Relaxed structures from a DFT study of these cases:
- the reaction Zr(Me2amd)2* + F* + H(Me2amd)(g) → Zr(Me2amd)3* + HF(g) (Me2amd = N,N'-dimethylacetamidinate) at the added Zr atom (originally bonded to 6 F) on β-ZrF4(100) with one added ZrF4 unit
- the reaction Zr(Me2amd)3* + F* → ZrF(Me2amd)3(g) (Me2amd = N,N'-dimethylacetamidinate) at the added Zr atom (originally bonded to 6 F) on β-ZrF4(100) with one added ZrF4 unit
- the reaction Zr* + 4 F* → ZrF4(g) at the added Zr atom (originally bonded to 6 F) on β-ZrF4(100) with one added ZrF4 unit
- the reaction Zr* + 4 F* + 3 H(Me2amd)(g) → ZrF(Me2amd)3(g) + 3 HF(g) (Me2amd = N,N'-dimethylacetamidinate) at the added Zr atom (originally bonded to 6 F) on β-ZrF4(100) with one added ZrF4 unit
- the etch reaction ZrF4(s) + 3 H(Me2amd)(g) → ZrF(Me2amd)3(g) + 3 HF(g) (Me2amd = N,N'-dimethylacetamidinate) of bulk ZrF4 (C2/c)
- the added Zr atom (originally bonded to 6 F) carrying 2 Me2amd (the surface has 2 F fewer; Me2amd = N,N'-dimethylacetamidinate) on β-ZrF4(100) with one added ZrF4 unit
- the added Zr atom (originally bonded to 6 F) carrying 3 Me2amd (the surface has 3 F fewer; Me2amd = N,N'-dimethylacetamidinate) on β-ZrF4(100) with one added ZrF4 unit

They can include metastable forms and reference structures, such as a clean host or a free molecule. Learned potentials proposed many of the starting structures, and made any amorphous part.

A slab (C12F129H27N6Zr33), relaxed in r2SCAN+rVV10 with the first 54 atoms held:
207
Lattice="12.5928 0 0 3.1541 12.1914 0 0 0 35" pbc="T T F"
F 8.293 0.229 6.013
F 3.203 1.425 6
F 3.574 6.325 6.014
F 11.076 7.521 6
F 10.513 4.226 6.604
F 6.764 6.041 6.618
F 5.794 10.322 6.604
F 14.638 12.137 6.617
F 1.495 4.386 6.896
F 9.369 10.482 6.896
F 5.878 0.895 7.079
F 13.751 6.991 7.079
F 4.005 3.724 7.285
F 11.879 9.819 7.285
Zr 4.113 1.719 7.613
Zr 2.83 5.574 7.57
Zr 11.987 7.815 7.613
Zr 10.704 11.67 7.57
F 10.845 2.102 8.087
F 6.126 8.197 8.088
F 8.74 5.354 8.188
F 4.021 11.45 8.188
F 11.486 5.972 8.32
F 6.767 12.068 8.32
F 4.787 5.819 8.4
F 12.66 11.915 8.4
Zr 11.532 0.152 8.48
Zr 10.416 4.125 8.471
Zr 6.812 6.248 8.48
Zr 5.697 10.221 8.471
F 7.436 0.999 9.049
F 2.662 2.151 9
F 2.717 7.094 9.049
F 10.536 8.247 9.001
F 0.376 1.393 9.327
F 5.309 2.244 9.284
F 8.855 3.015 9.265
F 12.305 3.808 9.312
F 6.688 4.335 9.289
F 8.249 7.488 9.327
F 13.182 8.34 9.285
F 4.135 9.111 9.265
F 7.586 9.904 9.312
F 14.561 10.431 9.289
F 2.225 4.56 9.396
F 10.1 10.656 9.396
F 10.72 0.757 10.428
Zr 7.088 2.545 10.386
Zr 1.327 2.974 10.4
F 10.132 5.055 10.414
F 6.001 6.853 10.428
Zr 2.369 8.641 10.386
Zr 9.201 9.069 10.4
F 5.413 11.15 10.414
F 14.09 7.052 11.45
F 9.706 7.291 11.443
F 6.211 0.958 11.458
F 1.833 1.189 11.45
F 8.641 1.643 11.484
F 3.098 3.324 11.48
F 8.025 4.058 11.461
F 13.379 4.642 11.536
F 3.923 7.746 11.491
F 10.962 9.438 11.506
F 3.308 10.157 11.455
F 12.286 2.457 11.565
F 5.622 3.474 11.553
F 7.559 8.56 11.56
F 13.494 9.575 11.553
F 8.68 10.74 11.552
Zr 9.381 5.394 12.343
Zr 4.663 11.488 12.343
F 12.213 0.102 12.373
Zr 10.605 1.468 12.369
F 10.294 3.49 12.373
F 7.494 6.199 12.369
Zr 5.893 7.561 12.367
F 5.569 9.584 12.395
F 5.093 5.685 12.744
F 11.386 5.683 12.77
F 6.672 11.775 12.793
F 12.97 11.778 12.754
F 2.685 5.169 13.079
F 12.489 7.882 13.147
F 10.57 11.277 13.145
F 4.604 1.783 13.174
Zr 4.298 3.813 13.157
Zr 13.394 5.979 13.156
Zr 12.174 9.912 13.173
Zr 8.688 12.085 13.177
F 1.505 0.646 13.972
F 6.893 1.263 14.003
F 9.292 1.799 13.966
F 2.651 2.829 14.033
F 8.635 4.343 14.013
F 9.388 6.773 13.958
F 2.189 7.306 14.009
F 4.57 7.874 13.974
F 8.377 10.144 14.048
F 3.877 10.425 14.008
F 11.814 1.886 14.079
F 6.21 3.658 14.077
F 13.093 4.061 14.055
F 7.086 7.974 14.083
F 10.567 8.942 14.09
F 14.101 9.72 14.061
F 4.875 0.177 15.145
Zr 0.983 2.307 15.144
Zr 7.827 2.757 15.143
F 4.11 4.62 15.064
F 12.692 6.294 15.094
Zr 3.096 8.806 15.104
F 12.072 10.734 15.109
Zr 8.851 8.407 15.161
F 4.927 9.339 16.024
F 9.637 3.135 16.112
F 0.204 0.67 16.206
F 8.236 0.953 16.199
F 2.634 1.398 16.233
F 6.066 2.235 16.25
F 8.097 6.752 16.203
F 13.932 8.311 16.192
F 9.77 10.041 16.248
F 1.905 3.854 16.262
F 3.57 7.093 16.255
F 10.474 7.575 16.274
F 12.178 3.063 16.494
F 7.47 4.277 16.458
F 7.484 9.146 16.507
F 2.711 10.308 16.521
Zr 3.381 5.127 17.026
Zr 12.383 7.223 17.039
Zr 11.245 11.249 17.032
Zr 4.525 1.129 17.071
F 5.404 5.46 17.071
F 13.322 11.806 17.163
F 11.481 5.392 17.253
F 14.117 6.046 17.34
F 11.982 9.312 17.336
F 6.858 11.404 17.295
F 4.059 3.164 17.37
F 9.418 12.188 17.498
Zr 5.866 9.633 17.848
Zr 7.302 5.829 17.938
F 6.103 7.578 17.906
Zr 15.213 11.835 17.904
Zr 10.693 3.496 17.956
F 9.198 4.948 18.203
F 4.599 11.466 18.197
F 11.767 1.544 18.461
F 9.311 2.347 18.622
F 4.168 9.084 18.583
F 3.482 5.252 18.912
F 12.45 7.312 18.919
F 11.481 11.342 18.904
F 4.315 1.137 18.952
F 8.312 7.25 18.979
F 6.684 4.51 19.156
F 6.924 9.536 19.499
F 11.546 3.992 19.584
F 14.73 11.079 19.567
H 9.983 11.895 20.485
H 8.254 11.592 20.551
H 4.089 6.697 20.739
N 9.396 9.878 20.744
H 11.355 6.094 20.938
H 4.576 8.382 20.855
N 6.162 7.049 20.986
H 12.57 9.617 21.024
C 9.213 11.295 20.971
H 8.445 3.84 21.117
N 10.323 7.9 21.076
Zr 8.088 8.143 21.065
C 10.485 9.215 21.149
H 5.679 10.962 21.088
C 4.776 7.385 21.239
H 4.963 4.661 21.381
N 8.003 5.881 21.39
C 6.683 5.909 21.464
H 12.338 7.43 21.494
H 9.802 4.859 21.57
C 11.34 6.993 21.552
C 8.743 4.69 21.741
C 11.724 9.876 21.666
H 11.626 10.958 21.671
C 5.825 4.824 22.029
H 9.198 11.544 22.041
H 6.372 3.891 22.133
C 5.901 10.775 22.139
N 6.831 9.683 22.243
H 4.543 7.387 22.313
H 11.161 6.694 22.594
H 4.949 10.566 22.642
H 6.302 11.71 22.552
H 11.956 9.524 22.673
H 8.614 4.401 22.793
H 5.449 5.124 23.012
N 8.134 8.236 23.265
C 7.264 9.243 23.402
H 9.218 6.639 23.995
C 8.699 7.518 24.377
C 6.822 9.804 24.719
H 6.874 10.894 24.698
H 9.431 8.113 24.939
H 5.777 9.541 24.904
H 7.939 7.166 25.085
H 7.425 9.434 25.545

A slab (C12F129H27N6Zr33), relaxed in r2SCAN+rVV10 with the first 54 atoms held:
207
Lattice="12.5928 0 0 3.1541 12.1914 0 0 0 35" pbc="T T F"
F 8.293 0.229 6.013
F 3.203 1.425 6
F 3.574 6.325 6.014
F 11.076 7.521 6
F 10.513 4.226 6.604
F 6.764 6.041 6.618
F 5.794 10.322 6.604
F 14.638 12.137 6.617
F 1.495 4.386 6.896
F 9.369 10.482 6.896
F 5.878 0.895 7.079
F 13.751 6.991 7.079
F 4.005 3.724 7.285
F 11.879 9.819 7.285
Zr 4.113 1.719 7.613
Zr 2.83 5.574 7.57
Zr 11.987 7.815 7.613
Zr 10.704 11.67 7.57
F 10.845 2.102 8.087
F 6.126 8.197 8.088
F 8.74 5.354 8.188
F 4.021 11.45 8.188
F 11.486 5.972 8.32
F 6.767 12.068 8.32
F 4.787 5.819 8.4
F 12.66 11.915 8.4
Zr 11.532 0.152 8.48
Zr 10.416 4.125 8.471
Zr 6.812 6.248 8.48
Zr 5.697 10.221 8.471
F 7.436 0.999 9.049
F 2.662 2.151 9
F 2.717 7.094 9.049
F 10.536 8.247 9.001
F 0.376 1.393 9.327
F 5.309 2.244 9.284
F 8.855 3.015 9.265
F 12.305 3.808 9.312
F 6.688 4.335 9.289
F 8.249 7.488 9.327
F 13.182 8.34 9.285
F 4.135 9.111 9.265
F 7.586 9.904 9.312
F 14.561 10.431 9.289
F 2.225 4.56 9.396
F 10.1 10.656 9.396
F 10.72 0.757 10.428
Zr 7.088 2.545 10.386
Zr 1.327 2.974 10.4
F 10.132 5.055 10.414
F 6.001 6.853 10.428
Zr 2.369 8.641 10.386
Zr 9.201 9.069 10.4
F 5.413 11.15 10.414
F 6.208 0.958 11.445
F 14.085 7.05 11.445
F 9.703 7.289 11.432
F 1.833 1.185 11.451
F 8.64 1.638 11.482
F 3.092 3.335 11.485
F 5.618 3.484 11.545
F 8.026 4.053 11.466
F 13.386 4.642 11.537
F 3.918 7.744 11.506
F 7.554 8.56 11.546
F 10.961 9.435 11.51
F 13.49 9.571 11.548
F 3.305 10.151 11.475
F 8.68 10.742 11.545
F 12.289 2.453 11.57
Zr 9.381 5.394 12.339
F 12.215 0.093 12.384
Zr 10.605 1.466 12.368
F 10.295 3.487 12.37
F 7.488 6.193 12.37
Zr 5.89 7.563 12.366
F 5.564 9.584 12.381
Zr 4.666 11.485 12.35
F 5.079 5.699 12.76
F 11.39 5.684 12.758
F 6.673 11.775 12.784
F 12.974 11.777 12.755
F 2.681 5.165 13.118
F 10.578 11.284 13.138
F 4.605 1.789 13.158
Zr 4.303 3.815 13.165
Zr 13.394 5.98 13.157
F 12.489 7.882 13.159
Zr 12.178 9.913 13.177
Zr 8.692 12.089 13.162
F 9.399 6.785 13.925
F 1.506 0.646 13.972
F 6.89 1.268 13.987
F 9.289 1.795 13.961
F 2.647 2.825 14.022
F 6.238 3.667 14.045
F 13.072 4.045 14.038
F 8.658 4.35 14.025
F 2.198 7.329 13.979
F 4.603 7.905 14.026
F 7.094 8.016 14.032
F 14.116 9.729 14.046
F 8.391 10.163 14.041
F 11.802 1.87 14.088
F 10.567 8.95 14.084
F 3.943 10.409 14.075
F 4.849 0.197 15.111
Zr 0.977 2.314 15.13
Zr 7.832 2.757 15.135
F 4.144 4.57 15.088
F 12.706 6.27 15.095
Zr 8.846 8.404 15.14
Zr 3.083 8.798 15.121
F 12.072 10.723 15.12
F 9.629 3.11 16.119
F 8.005 6.752 16.067
F 0.218 0.65 16.207
F 8.192 0.939 16.188
F 2.609 1.449 16.232
F 6.04 2.26 16.207
F 1.891 3.886 16.236
F 3.509 7.031 16.224
F 10.452 7.543 16.243
F 13.911 8.274 16.195
F 9.749 10.004 16.257
F 4.756 9.223 16.364
F 7.432 9.167 16.443
F 15.156 10.342 16.447
F 12.183 3.028 16.508
F 7.447 4.257 16.477
Zr 4.516 1.158 17.02
Zr 11.201 11.23 17.042
Zr 3.37 5.124 17.053
F 5.387 5.503 17.138
Zr 12.344 7.186 17.051
F 11.418 5.354 17.219
F 6.753 11.48 17.202
F 13.246 11.858 17.225
F 11.967 9.293 17.336
F 4.049 3.176 17.392
F 14.074 6.038 17.397
F 9.366 12.172 17.418
Zr 7.367 5.865 17.908
Zr 15.159 11.825 17.866
Zr 10.704 3.436 17.974
Zr 6.053 9.688 17.968
F 6.142 7.638 18.053
F 4.475 11.159 18.13
F 9.15 4.76 18.258
F 11.868 1.512 18.515
F 9.4 2.173 18.595
F 8.559 7.19 18.639
F 4.392 1.157 18.904
F 3.433 5.262 18.935
F 12.279 7.243 18.933
F 11.312 11.294 18.923
F 7.594 9.871 19.176
F 14.686 10.862 19.428
F 6.705 4.975 19.454
F 11.56 3.968 19.583
F 5.225 9.33 19.741
H 1.588 1.014 20.097
H 10.362 8.134 20.194
H 10.291 9.801 20.739
H 4.001 11.739 20.782
C 1.64 0.284 20.919
H 9.736 6.176 20.854
C 10.114 8.772 21.046
N 6.059 11.788 20.95
H 3.303 2.219 21.25
H 5.062 6.455 21.246
H 6.923 0.261 21.281
H 3.199 9.144 21.266
C 4.017 0.199 21.388
H 8.314 5.28 21.409
N 8.731 8.624 21.44
Zr 6.829 9.757 21.419
H 5.051 2.066 21.451
C 8.152 7.428 21.524
N 6.824 7.529 21.529
N 8.185 11.551 21.521
C 8.933 6.154 21.591
C 4.088 1.652 21.744
H 1.418 0.826 21.846
H 6.376 5.495 21.916
C 5.917 6.485 21.925
H 10.811 8.533 21.858
C 9.452 11.991 22.055
C 3.455 9.067 22.321
H 9.997 11.13 22.439
N 4.823 9.482 22.503
H 9.403 6.06 22.574
H 3.285 8.027 22.627
H 3.979 1.78 22.825
H 6.187 0.516 22.877
H 5.529 6.673 22.936
H 2.754 9.7 22.877
N 6.692 9.899 23.59
C 5.396 9.559 23.681
H 8.52 10.417 24.393
C 7.549 10.057 24.734
H 3.974 8.485 24.864
C 4.692 9.298 24.977
H 7.721 9.114 25.269
H 4.131 10.187 25.278
H 7.158 10.786 25.454
H 5.391 9.054 25.773

A slab (C12F129H27N6Zr33), relaxed in r2SCAN+rVV10 with the first 54 atoms held:
207
Lattice="12.5928 0 0 3.1541 12.1914 0 0 0 35" pbc="T T F"
F 8.293 0.229 6.013
F 3.203 1.425 6
F 3.574 6.325 6.014
F 11.076 7.521 6
F 10.513 4.226 6.604
F 6.764 6.041 6.618
F 5.794 10.322 6.604
F 14.638 12.137 6.617
F 1.495 4.386 6.896
F 9.369 10.482 6.896
F 5.878 0.895 7.079
F 13.751 6.991 7.079
F 4.005 3.724 7.285
F 11.879 9.819 7.285
Zr 4.113 1.719 7.613
Zr 2.83 5.574 7.57
Zr 11.987 7.815 7.613
Zr 10.704 11.67 7.57
F 10.845 2.102 8.087
F 6.126 8.197 8.088
F 8.74 5.354 8.188
F 4.021 11.45 8.188
F 11.486 5.972 8.32
F 6.767 12.068 8.32
F 4.787 5.819 8.4
F 12.66 11.915 8.4
Zr 11.532 0.152 8.48
Zr 10.416 4.125 8.471
Zr 6.812 6.248 8.48
Zr 5.697 10.221 8.471
F 7.436 0.999 9.049
F 2.662 2.151 9
F 2.717 7.094 9.049
F 10.536 8.247 9.001
F 0.376 1.393 9.327
F 5.309 2.244 9.284
F 8.855 3.015 9.265
F 12.305 3.808 9.312
F 6.688 4.335 9.289
F 8.249 7.488 9.327
F 13.182 8.34 9.285
F 4.135 9.111 9.265
F 7.586 9.904 9.312
F 14.561 10.431 9.289
F 2.225 4.56 9.396
F 10.1 10.656 9.396
F 10.72 0.757 10.428
Zr 7.088 2.545 10.386
Zr 1.327 2.974 10.4
F 10.132 5.055 10.414
F 6.001 6.853 10.428
Zr 2.369 8.641 10.386
Zr 9.201 9.069 10.4
F 5.413 11.15 10.414
F 6.217 0.95 11.443
F 1.836 1.19 11.447
F 14.073 7.053 11.441
F 8.641 1.643 11.485
F 3.088 3.342 11.491
F 5.621 3.483 11.543
F 8.028 4.055 11.462
F 13.383 4.649 11.531
F 9.705 7.291 11.454
F 3.919 7.739 11.491
F 10.969 9.44 11.495
F 3.309 10.15 11.462
F 12.287 2.457 11.565
F 7.56 8.557 11.566
F 13.496 9.565 11.562
F 8.68 10.733 11.55
Zr 9.381 5.39 12.347
Zr 4.664 11.488 12.341
F 12.214 0.097 12.368
Zr 10.604 1.465 12.368
F 10.297 3.488 12.374
F 7.492 6.193 12.368
Zr 5.89 7.56 12.368
F 5.569 9.582 12.39
F 5.087 5.689 12.745
F 11.385 5.688 12.783
F 6.67 11.774 12.775
F 12.965 11.777 12.754
F 4.603 1.786 13.124
F 2.686 5.172 13.121
F 10.57 11.282 13.143
Zr 4.305 3.815 13.162
Zr 13.401 5.984 13.151
F 12.479 7.885 13.184
Zr 12.168 9.912 13.177
Zr 8.683 12.088 13.162
F 2.196 7.358 13.948
F 1.512 0.657 13.962
F 6.892 1.264 13.986
F 9.29 1.79 13.969
F 13.089 4.032 14.013
F 8.639 4.325 14.017
F 9.367 6.746 13.981
F 4.583 7.887 13.982
F 10.514 8.949 14.035
F 3.901 10.434 14.027
F 11.803 1.87 14.074
F 2.678 2.83 14.051
F 6.219 3.648 14.056
F 7.09 7.952 14.093
F 14.101 9.761 14.064
F 8.36 10.165 14.065
F 4.848 0.232 15.097
Zr 0.981 2.313 15.124
Zr 7.819 2.739 15.138
F 4.156 4.611 15.085
F 12.773 6.254 15.102
Zr 3.089 8.819 15.103
F 12.048 10.69 15.129
Zr 8.843 8.404 15.155
F 9.609 3.102 16.136
F 4.859 9.282 16.114
F 0.183 0.661 16.184
F 8.218 0.923 16.199
F 6.064 2.232 16.243
F 1.887 3.916 16.231
F 3.5 7.068 16.215
F 10.536 7.586 16.194
F 13.903 8.309 16.171
F 2.585 1.468 16.255
F 8.171 6.798 16.338
F 9.768 9.992 16.273
F 7.425 4.292 16.429
F 12.176 3.054 16.461
F 7.451 9.164 16.464
F 15.252 10.301 16.544
Zr 4.494 1.132 17.043
Zr 3.372 5.138 17.03
Zr 12.381 7.203 17.04
F 11.455 5.367 17.137
F 5.392 5.633 17.1
Zr 11.217 11.228 17.056
F 6.753 11.46 17.104
F 13.267 11.799 17.253
F 4.072 3.189 17.361
F 14.105 6.069 17.426
F 11.987 9.302 17.4
F 9.362 12.157 17.429
Zr 10.729 3.498 17.935
Zr 5.934 9.67 17.908
Zr 15.207 11.844 17.898
Zr 7.297 5.745 17.979
F 9.212 4.926 18.145
F 6.418 7.633 18.166
F 4.566 11.421 18.194
F 11.801 1.564 18.449
F 9.376 2.357 18.68
F 4.341 8.996 18.76
F 4.299 1.094 18.921
F 3.473 5.242 18.913
F 12.21 7.19 18.919
F 11.289 11.321 18.944
F 6.554 4.41 19.098
F 7.046 10.052 19.401
F 11.697 4.036 19.482
F 8.119 6.618 19.646
F 14.745 11.119 19.578
H 11.108 9.512 20.528
H 5.035 6.431 20.628
H 9.288 10.871 20.627
H 8.166 2.317 20.756
H 11.748 7.989 21.114
H 6.849 3.377 21.235
H 4.835 4.808 21.259
N 8.713 4.265 21.385
H 5.618 8.767 21.404
C 11.103 8.822 21.377
C 7.87 3.091 21.471
C 5.074 5.839 21.543
H 10.265 2.13 21.606
H 12.549 5.493 21.586
C 8.904 10.648 21.624
N 9.779 8.326 21.68
C 9.959 4.233 21.826
Zr 8.551 6.497 21.764
C 8.736 9.171 21.775
H 7.974 11.192 21.753
H 11.744 3.057 21.92
N 10.48 5.457 21.995
N 7.609 8.52 21.998
N 6.38 5.953 22.138
H 6.33 10.2 22.141
C 10.687 2.967 22.159
H 4.279 6.208 22.201
C 6.312 9.109 22.176
H 11.55 9.347 22.231
H 9.647 11.009 22.339
C 11.849 5.631 22.418
H 7.882 2.656 22.48
H 11.977 6.643 22.801
H 5.895 8.806 23.143
H 10.594 2.749 23.227
H 12.128 4.939 23.22
C 6.616 5.685 23.402
N 7.888 5.946 23.762
H 5.045 4.318 23.872
C 5.572 5.153 24.336
H 4.828 5.928 24.539
C 8.433 5.544 25.035
H 9.492 5.801 25.056
H 8.354 4.463 25.207
H 5.996 4.827 25.282
H 7.954 6.056 25.878

A molecule (C12FH27N6Zr), relaxed in r2SCAN+rVV10:
47
C12FH27N6Zr
Zr 0.299 0.68 0.011
F 0.445 2.512 0.649
N -1.297 0.264 1.558
C -2.109 0.94 2.534
C -1.443 -1.014 1.24
C -2.441 -1.942 1.867
N -0.606 -1.404 0.284
C -0.588 -2.759 -0.194
H -1.78 1.978 2.594
H -3.176 0.948 2.275
H -2.014 0.506 3.537
H -1.93 -2.793 2.324
H -3.107 -2.348 1.103
H -3.039 -1.445 2.627
H -1.532 -3.055 -0.673
H 0.197 -2.861 -0.945
H -0.383 -3.491 0.599
N 2.247 -0.295 -0.497
C 2.832 -0.976 -1.626
C 2.42 -0.741 0.751
C 3.253 -1.942 1.081
N 1.713 -0.061 1.635
C 1.572 -0.501 2.998
H 3.903 -0.762 -1.729
H 2.716 -2.067 -1.581
H 2.336 -0.634 -2.534
H 2.663 -2.849 0.919
H 3.57 -1.933 2.121
H 4.13 -2.002 0.437
H 0.976 0.231 3.541
H 1.06 -1.471 3.079
H 2.537 -0.589 3.512
N 0.458 1.339 -2.125
C 1.478 2.078 -2.834
C -0.809 1.767 -2.121
C -1.281 2.925 -2.945
N -1.555 1.117 -1.244
C -2.927 1.474 -0.99
H 2.454 1.694 -2.541
H 1.389 1.962 -3.921
H 1.467 3.151 -2.607
H -2.36 2.909 -3.079
H -1.018 3.857 -2.437
H -0.796 2.935 -3.92
H -3.539 1.437 -1.899
H -3.347 0.757 -0.285
H -3.037 2.474 -0.549

A molecule (C12FH27N6Zr), relaxed in r2SCAN+rVV10:
47
C12FH27N6Zr
Zr -0.209 -0.349 0.325
F -0.994 -1.682 1.548
N -1.011 -1.707 -1.257
C -1.553 -3.043 -1.306
C -1.539 -0.707 -1.965
C -2.644 -0.902 -2.961
N -1.024 0.466 -1.641
C -1.53 1.708 -2.162
H -1.163 -3.607 -0.459
H -2.647 -3.066 -1.235
H -1.265 -3.57 -2.224
H -3.608 -0.933 -2.446
H -2.675 -0.085 -3.679
H -2.526 -1.845 -3.492
H -2.604 1.844 -1.979
H -1.005 2.523 -1.665
H -1.358 1.81 -3.241
N 1.773 -0.397 -0.8
C 2.233 -0.49 -2.16
C 2.374 -1.017 0.2
C 3.638 -1.814 0.066
N 1.695 -0.913 1.344
C 2.063 -1.665 2.519
H 1.513 0.02 -2.798
H 2.316 -1.526 -2.516
H 3.208 -0.008 -2.306
H 4.241 -1.741 0.97
H 3.399 -2.87 -0.084
H 4.225 -1.48 -0.787
H 2.932 -1.231 3.029
H 2.291 -2.716 2.303
H 1.226 -1.653 3.215
N -1.608 1.048 1.364
C -2.724 0.919 2.268
C -0.679 1.992 1.522
C -0.777 3.073 2.557
N 0.352 1.826 0.712
C 1.542 2.63 0.793
H -3.176 -0.061 2.125
H -2.434 0.992 3.323
H -3.495 1.677 2.079
H -0.431 2.697 3.523
H -0.16 3.929 2.292
H -1.81 3.397 2.684
H 1.999 2.622 1.792
H 2.272 2.227 0.093
H 1.359 3.677 0.518
